Relaxed structures: amorphous Si84Ba6Al5B5 oxynitride with 41% N

A learned potential made each cell by melting and quenching, and DFT then relaxed it at 0 K.

A cell of the glass, with its volume free (Al2B2Ba2N26O37Si34), relaxed in r2SCAN+rVV10:
103
Lattice="11.0183 0 0 0 11.0183 0 0 0 11.0183" pbc="T T T"
O 2.63 6.382 0.008
N 1.488 10.621 0.572
Si 8.851 0.404 0.74
B 6.653 1.828 0.963
Si 0.841 9.087 1.002
N 5.605 0.809 1.124
Al 2.421 1.033 1.18
Si 4.964 7.857 1.468
O 6.825 3.031 1.584
Si 0.986 3.814 1.559
Si 2.365 6.527 1.566
Si 7.698 6.898 1.588
O 4.911 9.501 1.717
O 10.452 9.511 1.745
O 1.848 2.533 1.807
N 8.155 10.042 1.761
O 9.468 1.43 1.854
B 9.199 9.036 1.914
O 1.554 5.244 2.085
O 9.061 7.646 2.146
N 1.463 7.898 2.075
N 6.511 7.906 2.238
O 7.539 5.432 2.285
N 3.953 6.72 2.282
Si 6.52 9.693 2.37
Si 4.787 0.719 2.633
O 10.713 3.629 2.572
N 3.178 0.319 2.811
O 4.589 2.356 2.756
Si 7.08 3.953 2.914
Si 9.644 2.496 3.012
N 6.026 10.914 3.627
N 8.424 3.397 3.71
O 3.349 4.556 3.832
Si 1.438 7.998 3.845
O 0.743 0.382 3.93
Si 3.77 6.126 3.896
Si 4.361 3.331 3.975
Si 2.275 10.901 4.132
N 5.931 4.035 4.204
O 2.37 9.274 4.248
O 2.408 6.807 4.44
O 9.746 1.594 4.507
Ba 9.433 5.933 4.484
N 0.07 7.906 4.763
O 4.91 6.473 4.991
Si 6.447 0.354 5.277
Si 10.95 0.758 5.289
Al 8.578 2.67 5.42
N 4.293 2.537 5.498
O 7.575 10.303 5.727
N 2.479 0.258 5.841
N 6.965 1.928 5.783
Si 5.87 3.232 5.797
N 10.366 10.348 6.032
O 5.108 0.076 6.222
O 9.639 3.849 6.187
O 7.18 6.641 6.233
Si 10.75 8.622 6.215
Si 3.843 1.138 6.348
Si 5.624 6.105 6.44
N 0.538 1.918 6.452
Ba 3.499 8.72 6.659
Si 8.816 10.005 6.711
N 9.126 8.307 6.754
N 5.727 4.458 7.002
Si 1.58 0.912 7.393
Si 10.428 2.962 7.35
O 4.9 6.956 7.55
Si 7.998 7.318 7.495
O 0.733 8.26 7.518
N 3.168 1.334 7.933
N 9.278 2.03 8.063
O 8.68 10.507 8.229
O 0.231 3.921 8.386
O 8.657 6.134 8.365
O 6.991 8.075 8.537
N 0.573 0.229 8.608
Si 5.431 4.318 8.737
Si 9.726 0.642 8.815
O 2.696 7.555 8.911
O 5.052 2.806 9.099
Si 1.025 7.695 9.073
O 4.207 5.231 9.32
Si 4.054 1.549 9.387
O 0.398 6.242 9.382
O 5.149 0.301 9.463
O 6.787 4.71 9.544
Si 10.949 4.734 9.756
Si 8.124 5.577 9.808
Si 3.746 6.685 9.867
Si 6.578 8.037 10.113
Si 0.524 10.544 10.177
O 9.402 4.743 10.321
N 0.537 8.762 10.292
N 9.943 0.159 10.473
O 6.72 9.585 10.568
Si 6.209 0.101 10.664
O 3.189 1.6 10.706
N 4.99 7.564 10.713
N 7.68 6.891 10.874
N 7.538 1.204 10.972
O 0.687 4.039 10.998

A cell of the glass, with its volume free (Al2B2Ba3N24O35Si31), relaxed in r2SCAN+rVV10:
97
Lattice="10.8939 0 0 0 10.8939 0 0 0 10.8939" pbc="T T T"
Si 4.231 0.381 0.071
B 10.378 5.944 0.181
O 4.761 7.638 0.448
Al 8.99 8.63 0.472
N 10.274 7.18 0.62
N 1.574 9.107 0.59
N 5.418 10.43 0.922
O 2.979 0.587 1.087
N 7.908 1.136 1.209
N 7.332 8.955 1.184
N 5.94 3.341 1.253
Si 5.638 8.734 1.293
Si 7.344 2.593 1.541
Si 0.476 8.11 1.507
Si 7.079 10.662 1.625
Si 1.973 10.339 1.682
O 10.5 2.716 2.115
O 0.838 0.511 2.158
N 10.237 9.048 2.299
O 8.186 3.736 2.448
O 2.215 2.982 2.581
N 1.371 7.042 2.673
Si 0.903 1.971 2.758
Ba 6.139 5.558 2.833
O 5.225 8.242 2.781
O 2.575 9.578 3
Si 9.584 3.446 3.245
O 7.024 10.662 3.275
O 10.401 4.915 3.441
Si 0.932 5.66 3.505
Si 2.11 8.244 3.804
Si 10.147 9.186 3.925
Si 2.385 3.119 4.324
N 0.88 2.221 4.43
Si 5.051 8.372 4.417
N 2.12 4.953 4.469
O 8.921 8.29 4.543
N 9.146 2.502 4.633
N 3.477 7.575 4.569
N 0.768 8.531 4.787
O 5.005 9.988 4.794
Si 6.444 10.808 4.762
N 10.366 10.682 4.863
N 3.653 2.403 4.992
N 6.309 7.541 5.129
Si 10.472 1.457 5.227
O 4.649 5.259 5.189
N 6.376 1.542 5.305
O 7.02 4.179 5.307
Si 3.228 6.05 5.31
Si 7.682 2.654 5.571
Si 7.684 8.344 5.607
O 7.386 9.984 5.813
Si 0.522 9.756 5.927
Si 4.829 1.99 6.042
Si 5.727 4.652 6.231
O 1.724 10.634 6.592
O 2.723 6.317 6.797
N 10.72 1.572 6.926
O 5.198 3.317 6.944
O 8.232 2.658 7.119
O 10.478 9.181 7.103
N 8.303 8.1 7.223
O 4.657 0.886 7.292
O 5.988 5.635 7.46
B 9.2 9.274 7.516
Si 1.149 0.807 7.721
Si 9.659 2.504 7.892
O 10.486 3.9 8.015
O 2.392 1.804 8.197
O 10.399 6.582 8.267
Si 2.456 6.761 8.335
O 8.817 10.32 8.308
O 8.243 5.499 8.536
Si 8.844 7.024 8.453
O 1.783 8.175 8.606
Si 3.816 1.086 8.672
Ba 6.232 9.193 8.793
Si 0.029 5.18 8.892
Si 6.707 5.199 8.86
O 1.662 5.422 8.899
O 3.91 6.895 9.04
N 0.656 0.004 9.126
O 9.496 1.723 9.315
Si 9.878 0.102 9.468
O 6.378 3.753 9.462
N 3.594 10.494 9.531
Al 1.878 9.56 9.678
O 8.483 7.889 9.752
O 6.234 6.322 9.927
N 4.486 1.909 10.099
Si 4.638 6.304 10.363
N 10.548 4.775 10.505
Si 5.219 3.455 10.638
Ba 1.908 3.219 10.719
N 4.124 4.774 10.77
O 9.538 10.187 10.77

A cell of the glass, with its volume free (Al2B2Ba2N26O37Si34), relaxed in r2SCAN+rVV10:
103
Lattice="11.0314 0 0 0 11.0314 0 0 0 11.0314" pbc="T T T"
Al 2.856 1.484 0.004
N 1.204 2.286 0.055
O 0.129 7.204 0.102
Si 8.936 2.185 0.454
Si 0.707 5.752 0.526
Si 6.024 5.814 0.497
Si 7.644 8.378 0.516
N 9.214 9.087 0.467
N 2.399 5.94 0.74
O 7.317 6.792 0.863
O 0.486 9.705 0.877
Si 2.075 10.284 0.986
O 5.29 0.106 1.24
N 9.998 0.91 1.17
O 2.921 8.901 1.433
Si 0.61 1.623 1.568
O 8.977 3.398 1.554
Si 9.816 10.278 1.634
O 5.293 5.036 1.698
O 6.998 9.277 1.698
O 10.962 5.197 1.817
N 1.967 0.63 1.967
Al 3.631 5.328 2.215
Si 10.187 3.946 2.498
Si 6.093 10.365 2.467
O 0.274 2.761 2.691
O 3.743 6.903 2.9
Si 3.467 8.438 2.933
N 9.597 9.855 3.163
N 4.958 9.249 3.321
N 6.597 0.517 3.462
O 3.261 4.126 3.481
Ba 4.005 1.486 3.681
O 9.549 4.408 3.89
O 2.404 8.857 4.065
Si 5.828 8.399 4.476
Si 8.856 9.72 4.593
O 7.711 2.684 4.749
Si 7.218 1.121 4.881
O 0.588 6.605 4.956
N 7.253 8.871 5.02
Si 8.934 3.634 5.179
Si 3.154 4.206 5.152
O 5.338 7.048 5.159
B 1.496 5.672 5.317
N 8.505 0.159 5.483
N 2.959 5.895 5.548
N 1.39 4.22 5.565
Si 2.331 9.23 5.647
O 2.666 10.85 5.616
N 9.473 8.527 5.698
O 10.112 2.692 5.798
N 4.229 3.232 5.903
O 5.993 1.211 6.017
Si 10.831 7.604 6.057
Si 4.12 6.885 6.238
O 8.528 4.748 6.257
O 0.918 8.792 6.256
Si 0.473 3.108 6.473
N 3.46 8.418 6.618
Si 7.996 8.361 6.558
O 1.414 1.823 6.705
Si 5.036 2.198 6.939
Si 2.475 0.665 7.014
Si 8.714 10.999 7.153
N 10.466 6.57 7.313
O 7.747 6.941 7.299
Si 8.983 5.825 7.408
O 10.289 10.722 7.375
O 3.869 1.196 7.59
N 7.728 9.657 7.693
N 4.609 6.652 7.881
O 8.328 1.294 8.027
O 0.13 3.655 8.002
O 1.852 10.584 8.005
Ba 1.765 5.734 8.253
Si 3.862 8.251 8.322
N 5.961 2.661 8.369
O 5.064 9.267 8.513
Si 0.326 10.513 8.542
O 8.959 4.947 8.817
Si 6.551 9.672 8.965
Si 7.143 1.591 9.067
O 3.947 4.409 9.165
Si 10.21 4.056 9.307
Si 4.964 5.78 9.288
O 11.03 9.14 9.33
O 0.192 0.719 9.526
N 2.705 7.946 9.524
N 6.318 0.174 9.597
Si 5.173 3.412 9.728
N 9.898 2.643 10.14
N 6.175 4.804 10.115
O 6.997 8.595 10.093
B 0.134 1.877 10.21
O 0.252 4.922 10.213
N 4.826 6.809 10.714
O 2.762 10.799 10.662
N 7.361 1.945 10.844
N 4.561 2.193 10.809
Si 10.702 8.677 10.824
Si 3.2 7.206 10.913
Si 5.833 1.015 11.027

A cell of the glass, with its volume free (Al2B2Ba2N26O37Si34), relaxed in r2SCAN+rVV10:
103
Lattice="10.7871 0 0 0 10.7871 0 0 0 10.7871" pbc="T T T"
O 5.808 8.016 0.125
N 7.226 0.102 0.194
O 1.072 9.05 0.174
O 9.973 0.116 0.263
O 4.943 5.501 0.367
Si 4.356 8.667 0.497
Si 8.674 1.019 0.567
Al 9.358 6.772 0.696
O 2.827 2.732 0.812
Si 3.36 6.115 0.787
Si 6.234 6.544 0.753
O 5.275 1.855 0.904
Si 1.256 2.294 0.857
O 4.677 10.117 1.124
Si 0.408 10.218 1.066
Si 5.905 0.355 1.313
Si 9.455 3.836 1.396
N 10.227 5.415 1.475
N 1.349 0.734 1.6
O 2.369 5.173 1.664
N 3.869 7.531 1.688
Si 4.023 2.374 1.836
O 8.655 7.989 1.776
N 0.244 3.188 1.88
O 8.642 1.34 2.164
O 7.989 4.092 2.2
Si 0.875 4.784 2.19
N 10.755 9.408 2.428
N 6.267 6.391 2.482
O 4.495 3.7 2.587
O 3.535 1.255 2.911
N 6.236 0.429 2.979
Si 9.301 8.791 3.002
Si 4.829 7.219 3.112
Si 1.977 0.794 3.218
Si 7.258 5.186 3.257
Si 7.831 0.757 3.443
O 1.895 7.533 3.417
Si 0.853 8.732 3.683
N 1.315 4.834 3.868
N 8.458 10.003 3.884
Si 4.542 4.422 4.042
O 5.152 8.548 3.982
O 8.45 5.817 4.123
N 3.965 6.045 4.081
N 1.851 10.103 4.126
O 1.46 2.025 4.2
O 6.171 4.437 4.297
Si 2.238 6.24 4.315
N 10.191 7.928 4.281
Al 5.397 10.25 4.302
O 7.935 1.935 4.59
Si 1.832 3.483 4.803
O 3.48 3.612 4.999
Si 9.153 6.867 5.187
O 4.14 0.023 5.382
Si 8.262 9.486 5.506
Si 2.673 10.224 5.627
O 6.69 10.285 5.758
N 1.634 6.521 5.885
N 7.998 7.893 5.852
Si 7.36 2.471 6.013
O 5.789 1.952 6.297
O 1.14 3.795 6.264
O 7.699 3.986 6.43
N 9.823 5.722 6.362
O 2.958 8.79 6.357
O 9.398 10.275 6.4
O 1.629 0.239 6.567
Si 0.671 5.332 6.676
Si 6.373 0.583 7.102
Si 2.223 7.551 7.105
Ba 5.651 7.906 7.057
N 7.878 1.478 7.299
Si 8.726 4.869 7.323
Si 9.214 0.514 7.639
O 3.464 6.687 7.764
Si 1.362 0.895 8.005
O 2.546 2.033 8.026
N 10.533 1.47 8.149
O 7.71 5.91 8.1
N 0.999 5.63 8.324
B 3.019 3.153 8.391
O 9.465 3.926 8.445
N 1.178 8.1 8.378
N 5.955 10.458 8.4
N 3.613 4.241 8.76
Si 2.683 5.672 8.889
B 0.367 6.914 8.889
O 8.726 10.482 8.938
O 7.46 8.361 9.084
O 1.783 10.67 9.161
Si 10.116 2.707 9.337
Si 8.236 6.93 9.318
Si 7.236 10 9.405
N 9.902 7.001 9.63
Si 1.906 9.091 9.587
Ba 6.263 3.635 9.77
O 3.5 8.965 9.936
O 0.789 2.678 10.104
N 2.528 6.524 10.258
N 8.988 2.658 10.732
N 7.675 6.137 10.75

A cell of the glass, with its volume free (Al2B2Ba3N26O38Si34), relaxed in r2SCAN+rVV10:
105
Lattice="11.2873 0 0 0 11.2873 0 0 0 11.2873" pbc="T T T"
Si 8.316 10.863 0.14
Si 1.308 0.307 0.183
N 2.85 0.941 0.242
O 1.351 9.962 0.328
Ba 10.424 5.422 0.769
O 7.052 0.281 0.877
O 10.616 8.182 1.015
O 7.064 8.454 1.196
O 0.365 1.012 1.346
Si 0.906 8.804 1.322
N 4.34 3.103 1.412
O 9.297 10.48 1.39
O 1.955 7.659 1.501
Si 3.613 1.615 1.611
O 8.182 5.53 1.711
O 4.638 0.423 2.043
Si 9.989 9.272 2.141
O 0.751 3.476 2.159
O 4.687 7.992 2.15
Si 6.216 0.317 2.266
O 5.787 5.123 2.484
Si 6.132 8.52 2.51
Si 0.911 1.904 2.598
Al 3.236 7.222 2.631
Si 4.433 4.187 2.664
N 3.129 5.34 2.705
O 0.252 9.564 2.671
O 2.474 1.599 2.803
O 0.396 5.843 2.947
Si 1.542 4.726 3.031
Si 7.211 5.778 2.958
O 6.619 1.718 3.062
N 6.353 10.128 3.185
O 9.239 8.781 3.47
N 6.932 7.387 3.553
O 2.813 8.139 4.111
N 0.243 1.285 4.152
N 4.686 3.355 4.274
O 7.764 5.068 4.314
B 1.198 0.303 4.521
Si 5.997 2.219 4.513
O 9.541 3.14 4.46
N 1.86 3.936 4.478
Si 8.084 8.177 4.492
Ba 0.353 7.63 4.67
N 2.082 10.715 4.766
Si 6.059 10.3 4.879
Si 3.044 9.4 5.119
Si 10.345 1.966 5.245
Si 3.431 3.969 5.27
Si 8.394 3.998 5.3
O 4.622 9.682 5.29
N 6.154 0.647 5.385
O 9.053 7.163 5.357
N 7.185 2.868 5.621
N 7.349 9.329 5.566
N 9.132 0.84 5.926
Si 1.176 3.692 6.003
O 3.703 5.438 6.049
O 10.796 9.755 6.204
Si 7.462 1.327 6.279
O 0.818 5.298 6.333
N 11.114 2.809 6.543
N 2.67 3.067 6.54
O 2.438 8.867 6.552
N 9.117 4.709 6.761
Si 8.984 6.427 6.849
Si 9.703 10.829 6.823
Si 7.474 8.888 7.241
N 7.607 7.148 7.475
N 10.52 7.132 7.506
O 4.998 2.542 7.597
Si 3.536 5.891 7.633
Si 10.544 8.813 7.645
Si 10.231 3.708 7.811
Si 0.575 6.053 7.754
N 8.968 9.577 7.757
O 7.217 1.131 7.887
Si 3.469 3.027 8.005
O 4.889 6.629 8.028
O 10.59 0.205 8.111
N 2.06 6.833 8.115
Si 2.177 8.595 8.126
N 6.067 8.983 8.164
Si 5.745 1.429 8.566
O 3.506 4.572 8.574
O 11.215 4.831 8.619
Si 6.27 7.266 8.577
N 0.629 9.39 8.582
N 4.738 0.11 8.862
N 9.716 2.744 9.037
O 3.392 9.099 9.019
B 0.325 10.778 8.951
O 2.775 2.152 9.114
Si 4.899 9.779 9.141
Si 10.204 1.27 9.52
N 0.433 0.446 9.991
O 5.537 2.133 10.045
Al 3.873 1.24 10.096
N 6.665 6.997 10.169
O 9.077 0.634 10.486
O 7.949 9.591 10.505
O 5.351 9.379 10.668
Si 6.733 8.508 10.898
Ba 6.184 4.416 11.145

A cell of the glass, with its volume free (Al2B2Ba2N26O37Si34), relaxed in r2SCAN+rVV10:
103
Lattice="11.291 0 0 0 11.291 0 0 0 11.291" pbc="T T T"
O 1.217 2.615 0.032
Si 5.177 4.338 0.049
N 4.636 5.953 0.031
Al 6.375 9.215 0.334
O 1.705 5.106 0.4
Si 0.629 10.046 0.37
O 10.016 2.564 0.523
Si 2.409 3.673 0.578
Si 0.415 6.045 0.733
Si 0.005 1.646 0.941
Si 9.387 4.026 0.919
N 4.554 8.897 0.923
O 10.54 5.072 1.311
Ba 8.211 0.736 1.707
N 5.564 4.262 1.736
O 0.816 7.199 1.771
N 7.309 9.66 1.762
Al 4.542 5.87 1.98
O 0.832 10.069 1.956
O 8.298 3.803 2.06
N 2.605 3.273 2.287
N 11.156 1.2 2.498
B 2.691 1.951 2.647
Si 4.448 8.584 2.561
Si 6.844 3.974 2.84
Si 1.005 0.06 2.963
N 2.594 0.708 3.006
N 2.763 5.863 3.035
N 5.294 7.174 3.011
O 2.879 8.54 3.006
Si 1.824 7.298 3.057
Si 6.726 9.701 3.271
O 6.793 2.451 3.514
O 5.08 9.797 3.47
Si 2.203 4.402 3.655
O 7.02 5.315 3.809
N 0.569 4.212 4.079
Si 6.455 6.86 4.226
O 9.864 9.361 4.158
N 7.491 10.998 4.214
O 0.83 7.814 4.27
N 7.307 8.404 4.373
O 0.881 10.573 4.415
Si 0.067 9.178 4.729
Si 6.761 1.292 4.797
Si 8.415 9.643 4.869
O 3.133 3.967 5.037
O 5.244 1.05 5.169
Ba 3.556 10.729 5.31
Si 0.089 3.797 5.546
O 5.935 6.512 5.777
N 7.762 1.96 5.948
O 11.277 9.166 6.324
O 8.72 9.903 6.423
N 10.107 3.415 6.622
Si 2.881 3.831 6.624
Si 8.47 2.957 6.909
N 1.206 3.794 6.868
O 4.347 8.217 6.926
Si 5.683 7.261 7.185
N 6.963 8.214 7.731
Si 7.854 9.655 7.74
Si 0.479 8.957 7.811
O 2.074 9.09 7.782
N 3.839 3.764 7.893
Si 11.222 3.529 8.014
O 4.09 10.538 8.095
O 0.086 7.439 8.207
Si 3.625 8.944 8.184
O 7.246 11.116 8.171
N 8.014 3.588 8.442
O 5.355 6.357 8.529
O 11.182 10.119 8.794
O 0.023 2.177 8.914
N 10.658 4.764 8.988
N 2.56 1.456 9.145
O 4.952 1.57 9.142
N 8.868 6.44 9.091
N 8.774 9.092 9.09
Si 3.788 2.775 9.221
Si 10.601 6.48 9.219
Si 3.885 0.35 9.273
Si 8.925 4.763 9.311
Si 7.752 7.73 9.255
B 7.086 3.076 9.529
Si 7.48 0.285 9.717
N 3.941 8.275 9.687
Si 9.902 10.041 9.843
Si 1.103 1.492 9.929
O 9.102 0.151 10.102
O 7.319 1.862 10.065
O 6.194 3.932 10.105
Si 5.121 7.014 10.079
N 6.629 7.742 10.497
O 11.198 6.776 10.685
O 6.556 10.731 10.685
O 3.706 10.86 10.653
N 3.751 3.381 10.871
O 8.621 4.467 10.87
Si 3.478 9.273 11.014
N 0.487 0.399 11.076
O 1.847 9.177 11.067
O 10.475 9.43 11.236
